Relaxed structures: amorphous Si38Ge30Se32

A learned potential made each cell by melting and quenching, and DFT then relaxed it at 0 K.

A cell of the glass, with its volume free (30 Ge, 32 Se and 38 Si atoms), relaxed in r2SCAN+rVV10:
100
Lattice="13.3855 0 0 0 13.3855 0 0 0 13.3855" pbc="T T T"
Se 10.036 5.056 0.006
Si 12.294 8.376 -0.001
Si 10.515 9.983 0.196
Si 3.346 10.92 0.254
Ge 6.736 9.921 0.43
Se 0.379 5.228 0.607
Si 7.81 0.18 0.744
Si 11.74 6.291 0.902
Si 1.139 11.226 0.898
Si 8.697 8.649 0.965
Se 5.915 1.235 1.39
Ge 10.965 12.15 1.372
Si 0.344 9.204 1.655
Si 2.464 8.182 1.758
Ge 5.031 10.885 1.938
Ge 1.645 2.233 2.186
Ge 12.467 2.222 2.279
Ge 1.566 6.109 2.508
Se 5.562 7.16 2.528
Se 8.953 12.824 2.552
Si 5.041 13.113 2.895
Si 12.595 13.228 2.88
Si 1.293 12.214 3.021
Se 11.139 6.214 3.113
Si 4.244 8.95 3.053
Ge 7.973 7.705 3.246
Si 2.846 0.501 3.305
Ge 2.644 4.121 3.353
Se 5.012 3.629 3.531
Si 13.038 9.127 3.95
Si 13.146 6.798 4.058
Se 7.255 9.69 4.579
Se 10.967 9.981 4.618
Ge 1.39 10.536 4.764
Se 6.192 12.933 4.842
Ge 7.603 5.511 4.944
Se 11.978 0.604 5.017
Se 3.416 9.265 5.159
Ge 2.559 1.289 5.563
Se 8.071 3.107 5.738
Si 2.405 3.688 5.717
Si 4.654 4.053 5.757
Se 5.274 6.248 5.981
Si 12.882 5.91 6.206
Se 11.673 3.943 6.342
Si 0.48 0.436 6.369
Ge 4.806 0.604 6.485
Si 7.598 8.827 6.649
Se 8.734 6.853 6.776
Si 0.912 11.613 6.89
Ge 6.126 2.68 7.005
Si 11.016 9.797 6.957
Ge 9.652 0.747 7.207
Ge 1.345 4.975 7.44
Se 0.758 8.526 7.448
Ge 11.808 7.597 7.529
Si 8.927 10.228 7.878
Se 5.573 8.854 7.99
Se 4.789 12.169 8.028
Se 8.104 12.341 8.06
Si 12.406 11.227 8.211
Si 12.919 3.677 8.303
Ge 5.267 6.505 8.448
Ge 13.266 1.341 8.533
Si 2.579 11.985 8.483
Si 11.375 13.266 8.769
Ge 2.804 6.303 9.047
Se 9.299 2.589 9.234
Ge 6.937 3.175 9.281
Se 3.412 2.53 9.396
Si 1.959 0.716 9.508
Si 1.527 8.309 9.556
Ge 11.395 6.777 9.845
Ge 7.058 5.637 9.973
Ge 8.578 9.381 10.094
Se 2.7 10.24 10.062
Se 12.076 4.49 10.249
Ge 6.107 10.084 10.238
Si 9.053 7.065 10.488
Ge 12.444 10.383 10.491
Se 6.391 1.244 10.631
Si 10.304 12.933 10.843
Si 8.635 1.163 10.977
Si 13.013 8.153 11.062
Se 2.356 5.631 11.276
Si 10.195 10.648 11.322
Ge 3.265 3.522 11.723
Ge 1.868 0.031 11.757
Ge 5.579 8.43 12.141
Si 6.313 6.074 12.245
Ge 0.037 11.943 12.249
Se 4.044 12.509 12.178
Se 7.437 11.938 12.553
Si 11.6 0.026 12.744
Si 8.585 6.78 12.81
Se 3.143 8.643 12.864
Se 12.53 2.195 12.996
Ge 1.681 2.023 13.123
Se 5.258 4.168 13.086
Se 8.962 1.936 13.156

A cell of the glass, with its volume free (30 Ge, 32 Se and 38 Si atoms), relaxed in r2SCAN+rVV10:
100
Lattice="13.4165 0 0 0 13.4165 0 0 0 13.4165" pbc="T T T"
Ge 6.836 10.224 0.053
Ge 2.923 10.181 0.174
Se 11.019 0.416 0.361
Si 3.367 0.767 0.357
Se 2.264 4.615 0.427
Ge 5.142 6.822 0.653
Si 10.034 5.059 1.15
Si 12.24 10.079 1.08
Ge 1.187 0.264 1.223
Si 4.945 9.276 1.216
Si 7.356 0.223 1.289
Si 10.574 7.311 1.414
Ge 0.955 11.19 1.388
Ge 5.936 4.462 1.58
Se 12.793 7.923 1.738
Si 8.037 11.42 1.798
Ge 12.002 3.919 1.877
Si 5.109 0.767 1.968
Si 11.001 1.662 2.34
Si 8.265 4.091 2.291
Si 8.638 1.776 2.505
Ge 10.297 10.678 2.473
Se 5.087 2.754 3.165
Si 9.636 8.431 3.172
Si 5.001 10.355 3.342
Si 1.006 0.977 3.468
Se 2.76 7.095 3.471
Se 7.575 7.395 3.544
Ge 1.904 3.232 3.611
Si 4.519 12.69 3.711
Ge 1.454 10.788 3.772
Se 7.263 10.716 3.861
Ge 13.138 4.374 4.009
Si 12.197 0.528 4.071
Si 3.127 9.197 4.359
Ge 11.265 11.74 4.484
Ge 9.163 4.29 4.571
Si 2.358 12.861 4.56
Ge 7.965 1.364 4.874
Ge 0.886 6.354 4.87
Se 10.681 7.869 5.15
Si 8.83 6.522 5.287
Ge 13.115 10.476 5.467
Si 11.356 3.77 5.562
Se 5.993 13.054 5.606
Si 2.167 3.089 6
Se 7.442 3.388 5.97
Ge 0.264 8.23 6.245
Ge 11.892 1.534 6.265
Se 9.794 11.634 6.38
Si 9.589 0.451 6.478
Se 4.173 6.128 6.624
Se 6.534 8.691 6.674
Se 2.627 9.099 6.672
Se 4.323 2.799 6.859
Ge 1.944 5.278 6.856
Ge 2.318 13.105 6.965
Si 4.522 0.578 7.199
Ge 0.849 1.641 7.359
Si 7.925 7.023 7.388
Ge 1.165 11.061 7.428
Se 11.086 5.053 7.466
Se 8.792 1.094 8.508
Se 13.145 7.684 8.513
Si 11.025 1.429 8.733
Se 6.924 5.409 8.711
Si 4.863 6.464 8.782
Se 9.528 7.924 8.763
Si 5.785 8.625 8.84
Si 1.161 5.913 9.063
Se 4.49 10.469 9.13
Se 5.582 0.568 9.225
Se 8.316 11.22 9.308
Si 11.23 3.699 9.353
Ge 1.171 2.342 9.688
Se 0.964 10.532 9.69
Si 6.192 11.84 9.803
Si 7.86 9.034 9.881
Se 11.703 13.102 9.944
Ge 3.553 3.034 10.22
Ge 2.339 12.534 10.152
Ge 3.261 5.545 10.313
Ge 13.327 4.285 10.371
Se 9.341 3.697 10.711
Ge 0.387 0.417 10.939
Se 11.47 6.657 11.566
Si 6.019 12.02 12.094
Se 2.123 8.368 12.172
Si 7.985 8.572 12.168
Si 10.624 4.647 12.347
Se 11.42 10.161 12.347
Ge 3.626 12.255 12.329
Se 7.571 0.294 12.419
Se 6.93 6.557 12.4
Si 3.229 6.394 12.607
Si 3.485 2.928 12.675
Si 10.226 8.231 12.715
Se 5.759 3.429 12.83
Ge 12.782 3.63 12.81
Si 13.066 1.213 13.045

A cell of the glass, with its volume free (30 Ge, 32 Se and 38 Si atoms), relaxed in r2SCAN+rVV10:
100
Lattice="13.4957 0 0 0 13.4957 0 0 0 13.4957" pbc="T T T"
Se 8.416 12.849 0.243
Se 1.483 0.341 0.292
Si 12.763 13.183 0.29
Ge 11.446 1.685 0.404
Ge 7.926 5.161 0.399
Ge 6.519 11.341 0.527
Se 2.317 5.69 0.622
Se 4.882 3.014 0.982
Si 4.65 5.281 0.996
Si 7.183 2.984 1.154
Se 12.655 11.659 1.909
Si 12.464 4.6 2.02
Ge 11.284 6.784 2.083
Se 9.445 10.109 2.13
Se 3.278 9.723 2.279
Si 8.841 6.433 2.358
Ge 13.174 8.531 2.394
Si 1.54 0.837 2.533
Si 1.196 4.969 2.568
Ge 7.08 10.12 2.633
Ge 10.315 1.704 2.681
Si 4.976 6.389 3.004
Se 2.189 2.978 3.174
Ge 8.111 2.619 3.348
Ge 6.984 7.739 3.253
Se 3.518 13.448 3.348
Si 3.308 7.877 3.704
Ge 13.274 13.171 3.714
Se 12.039 3.123 3.826
Ge 1.074 6.983 3.805
Si 2.964 11.282 3.969
Si 8.776 4.846 4.076
Si 10.929 13.319 4.135
Ge 10.408 10.967 4.155
Se 6.835 0.124 4.328
Se 5.001 4.65 4.519
Ge 12.518 9.683 4.584
Si 6.732 11.312 4.707
Ge 0.817 11.406 5.035
Ge 10.976 5.162 5.09
Ge 7.024 5.327 5.725
Ge 13.279 6.218 5.739
Ge 4.592 10.784 5.653
Si 6.609 7.643 5.76
Ge 4.248 8.372 5.852
Ge 8.731 10.725 5.875
Ge 2.896 3.214 6.167
Se 10.85 0.337 6.365
Si 12.341 8.276 6.517
Si 7.211 0.475 6.596
Se 0.97 1.377 6.913
Se 8.368 2.396 7.105
Si 8.265 8.752 7.052
Ge 1.651 12.417 7.149
Ge 1.668 5.294 7.15
Si 9.01 12.65 7.2
Se 10.068 5.369 7.367
Si 2.57 7.604 7.498
Si 6.671 3.833 7.561
Si 10.316 7.654 7.578
Si 3.973 11.936 7.651
Si 4.585 2.754 7.932
Ge 5.328 0.408 8.101
Si 0.543 8.684 8.052
Ge 5.332 6.454 8.341
Si 0.713 10.923 8.733
Se 12.006 11.467 8.835
Si 0.133 2.247 8.93
Se 11.36 2.612 8.895
Se 7.25 9.514 8.956
Si 0.978 4.443 9.276
Ge 4.416 4.476 9.546
Si 3.83 7.995 9.452
Se 7.017 4.934 9.602
Si 3.891 10.458 9.609
Ge 8.875 12.683 9.612
Se 10.558 8.122 9.79
Se 12.552 5.62 10.024
Si 6.567 13.288 10.084
Si 10.418 0.958 10.224
Ge 13.183 8.108 10.397
Se 0.753 0.759 10.534
Si 12.26 13.069 10.461
Ge 9.067 10.225 10.636
Se 1.89 10.901 10.718
Si 2.526 4.869 10.978
Se 2.509 7.23 11.221
Si 5.408 11.468 11.155
Se 6.149 1.654 11.364
Se 9.556 4.37 11.835
Se 6.729 9.825 12.143
Si 9.786 2.045 12.216
Si 11.773 5.145 12.24
Se 12.224 11.646 12.208
Se 5.938 6.276 12.897
Si 7.704 1.401 13.007
Ge 1.975 3.426 12.972
Se 11.598 7.202 13.153
Se 4.487 12.246 13.157
Si 12.935 3.537 13.468

A cell of the glass, with its volume free (30 Ge, 32 Se and 38 Si atoms), relaxed in r2SCAN+rVV10:
100
Lattice="13.327 0 0 0 13.327 0 0 0 13.327" pbc="T T T"
Se 6.104 9.872 0.029
Se 2.762 10.685 0.082
Si 0.455 10.935 0.121
Si 9.717 9.648 0.642
Si 7.905 11.156 0.65
Ge 7.58 2.351 0.748
Si 6.666 7.776 0.859
Se 3.073 0.855 1.211
Se 5.414 3.633 1.17
Se 8.949 7.542 1.217
Se 1.817 5.352 1.476
Si 2.822 7.486 1.679
Ge 0.763 0.731 1.912
Ge 12.738 6.06 1.92
Se 11.856 3.828 1.959
Ge 0.009 10.327 2.415
Se 10.697 13.016 2.356
Si 4.997 7.152 2.535
Si 10.914 10.673 2.464
Ge 7.407 11.867 2.929
Si 4.924 4.758 3.041
Ge 3.456 12.762 3.1
Ge 0.276 2.729 3.179
Si 1.299 8.465 3.252
Si 1.135 12.228 3.389
Ge 2.509 4.03 3.531
Se 7.316 0.84 3.618
Si 5.236 11.145 3.614
Ge 13.108 6.91 4.235
Si 4.838 8.897 4.158
Ge 9.135 10.603 4.187
Se 8.278 8.323 4.418
Se 3.542 1.32 4.753
Se 6.307 4.354 4.838
Se 10.06 2.962 4.968
Se 2.701 8.99 5.048
Si 12.35 2.633 5.231
Si 1.429 5.435 5.179
Ge 5.769 0.748 5.458
Se 12.7 10.552 5.725
Ge 0.871 12.413 5.741
Si 6.414 8.252 5.791
Ge 11.227 7.831 5.878
Ge 5.281 11.755 5.945
Si 5.545 6.091 6.161
Si 12.63 0.721 6.546
Se 13.266 4.281 6.529
Si 9.341 11.437 6.451
Si 3.183 5.945 6.697
Si 9.319 2.083 7.005
Se 9.628 6.237 6.961
Ge 3.02 11.853 6.972
Si 10.487 0.016 7.261
Si 6.923 1.746 7.319
Ge 7.136 11.21 7.479
Se 3.238 3.766 7.599
Se 12.987 7.668 7.758
Si 12.487 9.873 7.926
Si 6.887 8.827 8.056
Ge 10.122 9.961 8.113
Se 6.421 5.634 8.29
Se 0.258 1.675 8.373
Ge 5.468 3.398 8.444
Si 2.664 7.553 8.386
Si 9.066 7.869 8.473
Ge 2.539 10.026 8.573
Se 3.239 0.267 8.667
Se 10 3.464 8.728
Ge 6.952 13.209 8.89
Ge 4.983 7.795 9.235
Si 0.519 10.892 9.512
Si 10.979 13.075 9.567
Si 13.3 13.156 9.706
Se 13.112 4.822 9.792
Si 4.889 12.636 9.913
Si 1.282 6.517 10.105
Se 4.324 10.394 10.196
Si 10.13 1.809 10.306
Ge 9.684 11.172 10.302
Se 9.725 7.367 10.647
Si 8.074 0.879 10.715
Se 5.136 3.244 10.791
Se 2.982 5.296 11.123
Se 1.095 0.696 11.532
Ge 13.011 9.797 11.502
Ge 4.452 7.242 11.619
Ge 10.619 9.416 11.672
Si 6.383 1.733 11.947
Si 0.633 7.72 11.964
Se 5.013 13.177 12.121
Ge 12.76 4.339 12.198
Ge 8.776 12.511 12.194
Si 10.82 2.73 12.367
Se 6.472 6.346 12.437
Ge 1.856 3.629 12.788
Se 9.045 4.056 12.926
Ge 11.967 6.643 12.943
Si 2.666 8.414 12.896
Si 13.146 13.181 13.232
Ge 10.795 0.347 13.277

A cell of the glass, with its volume free (30 Ge, 32 Se and 38 Si atoms), relaxed in r2SCAN+rVV10:
100
Lattice="13.3954 0 0 0 13.3954 0 0 0 13.3954" pbc="T T T"
Si 6.503 0.231 0.012
Si 4.15 3.113 0.025
Se 4.077 8.825 0.019
Ge 9.289 11.118 0.025
Ge 11.587 10.158 0.308
Ge 0.579 11.406 0.255
Ge 6.654 5.94 0.478
Si 7.751 3.807 0.693
Si 6.054 2.263 0.983
Ge 2.695 12.838 1.004
Se 2.624 6.089 1.167
Ge 2.429 1.955 1.28
Si 1.085 9.284 1.299
Ge 8.003 12.584 1.539
Se 10.621 2.303 2.135
Se 12.434 8.765 2.134
Si 7.083 9.189 2.194
Si 6.252 7.019 2.639
Se 9.328 8.982 2.709
Si 8.801 3.591 2.76
Si 9.605 0.407 2.89
Ge 3.862 11.59 2.877
Ge 3.841 7.055 3.04
Ge 2.791 9.306 3.011
Ge 6.405 11.325 3.074
Se 5.489 1.764 3.165
Se 11.195 12.158 3.165
Si 1.811 2.428 3.624
Se 0.159 0.817 3.71
Se 9.542 5.492 3.778
Se 0.912 4.567 3.86
Si 9.693 10.716 4.189
Si 7.267 2.67 4.351
Si 7.414 6.138 4.516
Si 2.71 5.751 4.746
Se 1.149 9.195 4.94
Ge 8.594 0.77 5.003
Si 7.782 11.902 5.031
Ge 3.51 12.043 5.263
Se 7.786 8.14 5.614
Si 2.879 2.241 5.728
Se 5.012 10.198 5.74
Ge 4.122 4.251 5.926
Se 10.869 9.852 5.935
Si 12.975 0.77 5.952
Ge 6.628 4.346 6.01
Se 4.451 0.633 6.226
Ge 2.26 7.444 6.383
Ge 10.576 0.477 6.484
Ge 1.95 10.838 6.682
Se 12.742 4.099 7.021
Se 13.334 12.161 6.992
Si 0.861 2.345 7.172
Se 7.838 11.421 7.301
Si 10.168 11.588 7.29
Se 9.603 5.657 7.541
Ge 3.817 9.075 7.584
Si 8.211 7.463 7.755
Se 2.934 4.657 8.037
Se 6.08 6.884 8.345
Se 13.126 9.124 8.267
Ge 6.732 3.145 8.529
Si 0.968 7.189 8.466
Se 10.31 1.649 8.615
Si 12.914 5.407 8.906
Se 9.01 9.031 9.208
Se 2.422 13.132 9.29
Si 0.787 1.424 9.393
Si 11.144 11.705 9.466
Se 6.175 0.537 9.569
Si 10.671 5.738 9.556
Si 11.986 0.475 9.743
Ge 4.63 4.141 9.669
Se 5.265 9.93 10.116
Si 12.591 9.958 10.295
Si 5.846 7.703 10.485
Se 7.594 4.428 10.595
Si 1.998 6.788 10.625
Si 4.103 0.451 10.695
Si 0.464 5.022 10.997
Si 4.207 6.126 11.015
Ge 9.721 7.506 10.972
Si 3.616 2.623 11.241
Si 1.3 2.86 11.273
Se 1.269 10.663 11.336
Ge 9.672 12.384 11.329
Ge 7.764 0.591 11.415
Ge 10.475 4.055 11.408
Ge 11.807 8.414 11.931
Se 11.457 0.501 12.003
Si 8.488 2.863 12.011
Si 7.556 7.442 12.125
Si 5.316 10.398 12.337
Ge 1.774 8.416 12.505
Ge 4.466 12.573 12.696
Ge 12.854 6.239 12.963
Si 4.384 5.423 13.24
Ge 7.396 9.573 13.234
Se 0.438 2.268 13.358
Se 10.542 5.407 13.353

A cell of the glass, with its volume free (30 Ge, 32 Se and 38 Si atoms), relaxed in r2SCAN+rVV10:
100
Lattice="13.4537 0 0 0 13.4537 0 0 0 13.4537" pbc="T T T"
Se 6.477 0.751 0.23
Si 13.072 6.159 0.242
Ge 10.218 8.517 0.205
Se 1.6 9.775 0.3
Ge 9.711 4.309 0.35
Si 6.781 6.959 0.423
Ge 11.125 12.421 0.372
Si 13.371 13.383 0.402
Ge 12.134 3.955 0.711
Se 5.581 10.406 0.88
Ge 9.038 6.546 1.015
Se 9.857 0.66 1.602
Ge 11.279 10.253 1.553
Se 7.895 3.607 1.829
Si 0.188 9.64 2.115
Se 5.563 7.363 2.309
Si 13.345 7.233 2.4
Se 2.779 5.403 2.518
Se 4.215 2.054 2.613
Ge 0.609 0.113 2.753
Se 9.274 10.467 2.999
Si 12.446 3.754 3.072
Si 8.687 5.366 3.097
Se 11.291 7.359 3.472
Se 3.964 12.142 3.52
Si 0.72 5.336 3.552
Si 2.77 0.655 3.738
Si 10.52 0.669 3.773
Si 4.006 3.985 3.809
Ge 0.497 11.309 3.861
Si 12.646 1.583 3.971
Si 7.06 6.859 3.976
Si 10.462 4.334 4.323
Se 6.323 10.168 4.477
Si 10.1 11.895 4.638
Ge 6.013 4.897 4.715
Se 2.912 8.74 4.725
Se 9.346 2.316 4.856
Si 2.61 11.025 5.011
Ge 8.181 8.782 5.228
Ge 12.103 10.804 5.378
Ge 12.228 8.322 5.483
Se 6.056 0.556 5.579
Si 1.193 5.36 5.823
Si 2.245 1.638 5.897
Si 2.999 3.865 5.925
Si 6.57 11.862 6.012
Ge 1.114 7.752 6.053
Si 13.391 1.92 6.172
Si 10.95 4.918 6.586
Se 8.846 11.759 6.573
Ge 6.597 3.983 6.886
Si 13.102 4.122 7.099
Se 11.016 7.189 7.235
Si 3.279 11.795 7.212
Ge 7.713 1.61 7.271
Se 7.558 6.201 7.299
Ge 12.697 11.476 7.624
Si 12.717 0.402 7.811
Se 5.364 10.996 7.795
Ge 4.353 4.044 7.912
Ge 2.953 0.596 7.95
Se 3.943 7.68 7.979
Si 1.805 8.483 8.206
Ge 9.867 3.564 8.315
Ge 1.52 10.789 8.454
Ge 10.864 1.324 8.949
Ge 10.982 10.503 9.203
Si 4.309 2.087 9.273
Si 3.763 5.854 9.389
Ge 0.969 0.522 9.467
Si 13.401 4.381 9.513
Se 9.554 12.589 9.478
Ge 6.632 1.609 9.646
Si 7.633 5.99 9.574
Ge 7.889 3.659 9.925
Ge 11.019 4.846 10.132
Se 0.814 8.018 10.16
Se 9.597 6.901 10.294
Si 1.552 5.883 10.394
Si 0.965 11.812 10.579
Si 0.916 2.53 10.739
Si 5.618 6.488 10.722
Se 5.199 8.722 11.028
Se 6.007 11.933 10.987
Se 3.195 2.871 11.168
Se 12.367 10.977 11.196
Ge 11.046 1.584 11.388
Si 7.299 0.285 11.597
Ge 9.613 3.49 11.597
Ge 9.657 13.127 11.864
Se 8.725 9.753 12.182
Se 11.989 7.59 12.297
Ge 13.057 2.085 12.722
Se 5.76 5.294 12.679
Se 1.688 5.636 12.712
Si 6.623 9.029 12.794
Si 1.531 11.918 12.869
Si 5.312 12.309 13.115
Se 3.282 13.286 13.374
